Relaxed structures: Fm-3m Pd(111) on P63/mmc Na3Sb(0001)

4 cells of Pd(111) on 1 of Na3Sb(0001), with [01-1] along [11-20]; the film is strained by −3.9% and −3.9% in the plane and +4.1% along its normal. The learned potential PET-MAD placed the film on the substrate, for up to three pairs of terminations. DFT then relaxed up to 6 Å on each side of the interface, with the rest of the substrate held and the rest of the film rigid, and the same atoms of each slab alone.

The interface (Na15Pd24Sb5), relaxed in r2SCAN+rVV10:
44
Lattice="5.2981 0 0 -2.6491 4.5883 0 0 0 50.4" pbc="T T F"
Na 0.008 3.063 7.572
Sb 2.651 1.532 8.967
Na 0.004 0.002 9.127
Na 0 3.057 10.635
Na 2.649 1.529 12.156
Na 0 0 13.723
Sb 0 3.059 13.723
Na 2.649 1.529 15.291
Na 0 3.059 16.869
Na 0 0 18.437
Sb 2.649 1.529 18.437
Na 0 3.059 20.004
Na 2.649 1.529 21.583
Na 0 0 23.151
Sb 0 3.059 23.151
Na 2.653 1.53 24.738
Na 0.009 3.068 26.21
Sb 2.647 1.536 27.868
Na -0.002 0.007 28.645
Na 0 3.058 28.954
Pd 2.672 1.535 30.534
Pd 0.022 1.525 31.268
Pd -1.308 3.833 31.267
Pd 1.355 3.833 31.265
Pd 2.678 0.02 33.516
Pd -1.31 2.291 33.517
Pd 1.363 2.293 33.505
Pd 0.028 0.004 33.589
Pd 1.342 0.781 35.871
Pd 3.985 0.78 35.878
Pd 0.015 3.072 35.864
Pd 2.663 3.069 35.872
Pd -0.015 1.562 38.208
Pd 2.634 1.562 38.208
Pd -1.34 3.856 38.208
Pd 1.309 3.856 38.208
Pd -0.011 0.031 40.527
Pd 2.638 0.031 40.527
Pd -1.336 2.325 40.527
Pd 1.313 2.325 40.527
Pd 1.312 0.798 42.871
Pd 3.961 0.798 42.871
Pd -0.013 3.092 42.871
Pd 2.636 3.092 42.871

The strained slab of Fm-3m Pd(111) alone (Pd24), relaxed in r2SCAN+rVV10:
24
Lattice="5.2981 0 0 -2.6491 4.5883 0 0 0 25.6" pbc="T T F"
Pd 0.048 1.526 6.957
Pd 2.697 1.526 6.957
Pd -1.277 3.821 6.957
Pd 1.372 3.821 6.957
Pd 0.035 0.004 9.293
Pd 2.685 0.004 9.293
Pd -1.289 2.298 9.293
Pd 1.36 2.298 9.293
Pd 1.353 0.774 11.627
Pd 4.003 0.774 11.627
Pd 0.029 3.068 11.627
Pd 2.678 3.068 11.627
Pd 0.016 1.548 13.957
Pd 2.665 1.548 13.957
Pd -1.309 3.842 13.957
Pd 1.34 3.842 13.957
Pd 0.02 0.018 16.275
Pd 2.669 0.018 16.275
Pd -1.305 2.312 16.275
Pd 1.345 2.312 16.275
Pd 1.343 0.785 18.62
Pd 3.992 0.785 18.62
Pd 0.019 3.079 18.62
Pd 2.667 3.079 18.62
